Relaxed structures: Fdd2 Sr3As4(110) on Pnnm FeAs2(101)

1 cell of Sr3As4(110) on 2 of FeAs2(101), with [001] along [010]; the film is strained by +2.7% and −0.5% in the plane and −0.5% along its normal. The learned potential PET-MAD placed the film on the substrate, for up to three pairs of terminations. DFT then relaxed up to 6 Å on each side of the interface, with the rest of the substrate held and the rest of the film rigid, and the same atoms of each slab alone.

The interface (104 As, 36 Fe and 24 Sr atoms), relaxed in r2SCAN+rVV10:
164
Lattice="5.9521 0 0 0 11.9447 0 0 0 57.6" pbc="T T F"
As 0.867 1.219 6.519
As 2.109 4.206 6.513
As 0.867 7.192 6.519
As 2.109 10.178 6.513
Fe 2.918 2.101 6.944
Fe 0.061 5.087 6.942
Fe 2.918 8.074 6.944
Fe 0.061 11.059 6.942
As 5.118 2.955 7.09
As 3.812 5.944 7.09
As 5.118 8.928 7.09
As 3.812 11.916 7.09
As 2.159 2.828 8.957
As 0.819 5.809 8.957
As 2.159 8.8 8.957
As 0.819 11.782 8.957
Fe 2.988 0.652 9.39
Fe 5.941 3.637 9.392
Fe 2.988 6.624 9.39
Fe 5.941 9.609 9.392
As 5.124 1.507 9.795
As 3.806 4.496 9.796
As 5.124 7.479 9.795
As 3.806 10.468 9.796
As 2.158 1.445 11.432
As 0.818 4.431 11.432
As 2.158 7.417 11.432
As 0.818 10.403 11.432
Fe 0 2.266 11.881
Fe 2.976 5.252 11.881
Fe 0 8.238 11.881
Fe 2.976 11.224 11.881
As 5.134 0.1 12.329
As 3.794 3.087 12.329
As 5.134 6.073 12.329
As 3.794 9.059 12.329
As 2.158 0.072 13.945
As 0.818 3.058 13.945
As 2.158 6.044 13.945
As 0.818 9.03 13.945
Fe 0 0.893 14.394
Fe 2.976 3.879 14.394
Fe 0 6.865 14.394
Fe 2.976 9.851 14.394
As 3.794 1.714 14.842
As 5.134 4.7 14.842
As 3.794 7.686 14.842
As 5.134 10.672 14.842
As 0.818 1.685 16.458
As 2.158 4.671 16.458
As 0.818 7.657 16.458
As 2.158 10.643 16.458
Fe 2.976 2.506 16.907
Fe 0 5.492 16.907
Fe 2.976 8.478 16.907
Fe 0 11.464 16.907
As 3.794 0.341 17.355
As 5.134 3.327 17.355
As 3.794 6.313 17.355
As 5.134 9.299 17.355
As 0.818 0.312 18.971
As 2.158 3.298 18.971
As 0.818 6.284 18.971
As 2.158 9.27 18.971
Fe 2.976 1.133 19.42
Fe 0 4.119 19.42
Fe 2.976 7.105 19.42
Fe 0 10.091 19.42
As 5.134 1.954 19.868
As 3.794 4.94 19.868
As 5.134 7.926 19.868
As 3.794 10.912 19.868
As 2.158 1.925 21.484
As 0.818 4.911 21.484
As 2.158 7.897 21.484
As 0.818 10.884 21.484
Fe 0 2.746 21.933
Fe 2.976 5.732 21.933
Fe 0 8.718 21.933
Fe 2.976 11.705 21.933
As 5.134 0.581 22.381
As 3.794 3.567 22.381
As 5.134 6.553 22.381
As 3.794 9.539 22.381
As 2.142 0.536 23.962
As 0.816 3.534 23.997
As 2.157 6.516 24.025
As 0.819 9.478 24.014
Fe 5.951 1.366 24.405
Fe 2.964 10.33 24.431
Fe 2.957 4.377 24.46
Fe 0.008 7.342 24.494
As 3.784 2.178 24.823
As 5.121 5.186 24.914
As 3.806 8.171 24.879
As 5.124 11.122 24.88
As 0.799 2.065 26.486
As 2.1 11.013 26.498
As 2.148 5.077 26.651
As 0.834 8.07 26.736
Fe 3.01 2.94 26.847
Fe 3.036 8.909 26.885
Fe 5.899 11.87 26.856
Fe 5.925 5.938 27.082
As 5.123 3.759 27.188
As 3.772 0.745 27.272
As 3.81 6.843 27.373
As 5.152 9.789 27.65
As 2.206 1.919 28.845
Sr 1.998 10.754 29.522
Sr 3.557 4.741 29.625
As 0.593 5.788 29.691
As 2.188 7.64 30.21
As 3.867 1.566 30.669
Sr 5.126 8.368 31.081
Sr 0.726 2.312 31.497
As 0.465 11.013 32.225
As 3.652 3.335 32.415
As 2.127 9.16 32.378
Sr 1.984 6.048 33.215
Sr 3.416 0.029 33.323
As 2.012 2.934 34.221
As 4.993 6.8 34.264
Sr 0.475 9.636 35.125
Sr 4.962 3.7 35.167
As 5.118 0.525 36.035
As 0.65 6.435 36.092
As 3.498 10.578 36.086
Sr 2.134 1.31 37.039
Sr 3.617 7.284 37.041
As 3.498 3.989 37.994
As 0.65 8.136 37.991
As 5.118 2.102 38.052
Sr 4.964 10.866 38.913
Sr 0.478 4.934 38.959
As 4.99 7.767 39.82
As 2.017 11.681 39.956
Sr 3.451 2.572 40.817
Sr 1.986 8.581 40.859
As 2.142 5.405 41.727
As 0.522 3.514 41.777
As 3.626 11.316 41.784
Sr 0.641 0.22 42.733
Sr 5.11 6.191 42.731
As 3.626 1.073 43.682
As 2.142 6.983 43.744
As 0.522 8.87 43.686
Sr 1.988 3.802 44.604
Sr 3.454 9.815 44.65
As 2.014 0.703 45.512
As 4.993 4.617 45.647
Sr 0.466 7.408 46.486
Sr 4.953 1.528 46.553
As 0.699 4.245 47.437
As 5.137 10.281 47.449
As 3.428 8.437 47.596
Sr 2.139 11.216 48.285
Sr 3.68 5.045 48.439
As 0.841 5.925 49.345
As 3.587 1.758 49.446
As 5.083 11.702 49.57
Sr 5.05 8.442 50.143
Sr 0.472 2.806 50.275
As 5.178 5.542 51.122

The strained slab of Fdd2 Sr3As4(110) alone (32 As and 24 Sr atoms), relaxed in r2SCAN+rVV10:
56
Lattice="5.9521 0 0 0 11.9447 0 0 0 35.84" pbc="T T F"
As 2.097 1.903 6.699
Sr 3.364 4.63 7.527
Sr 1.99 10.973 7.653
As 2.014 7.683 8.23
As 0.533 5.682 8.341
As 3.743 1.542 8.427
Sr 0.636 2.417 9.392
Sr 5.045 8.182 9.502
As 0.382 10.957 10.203
As 3.574 3.184 10.384
As 2.089 9.118 10.353
Sr 1.91 5.908 11.232
Sr 3.365 0.07 11.313
As 1.924 2.867 12.229
As 4.92 6.741 12.285
Sr 0.402 9.577 13.147
Sr 4.889 3.641 13.188
As 5.044 0.465 14.056
As 0.577 6.376 14.114
As 3.425 10.519 14.107
Sr 2.061 1.251 15.06
Sr 3.543 7.225 15.062
As 3.425 3.93 16.015
As 0.577 8.077 16.012
As 5.045 2.043 16.073
Sr 4.891 10.807 16.934
Sr 0.404 4.875 16.98
As 4.917 7.708 17.841
As 1.944 11.622 17.977
Sr 3.378 2.513 18.838
Sr 1.913 8.522 18.88
As 2.068 5.346 19.748
As 0.449 3.455 19.798
As 3.553 11.257 19.805
Sr 0.567 0.161 20.754
Sr 5.037 6.132 20.752
As 3.553 1.014 21.703
As 0.449 8.811 21.707
As 2.069 6.924 21.765
Sr 1.915 3.743 22.625
Sr 3.38 9.756 22.671
As 1.941 0.644 23.533
As 4.92 4.558 23.668
Sr 0.393 7.349 24.507
Sr 4.88 1.469 24.574
As 0.626 4.186 25.458
As 5.064 10.222 25.47
As 3.355 8.378 25.617
Sr 2.066 11.157 26.306
Sr 3.607 4.986 26.46
As 0.768 5.865 27.366
As 3.514 1.699 27.467
As 5.01 11.643 27.591
Sr 4.977 8.383 28.164
Sr 0.399 2.747 28.296
As 5.105 5.483 29.143
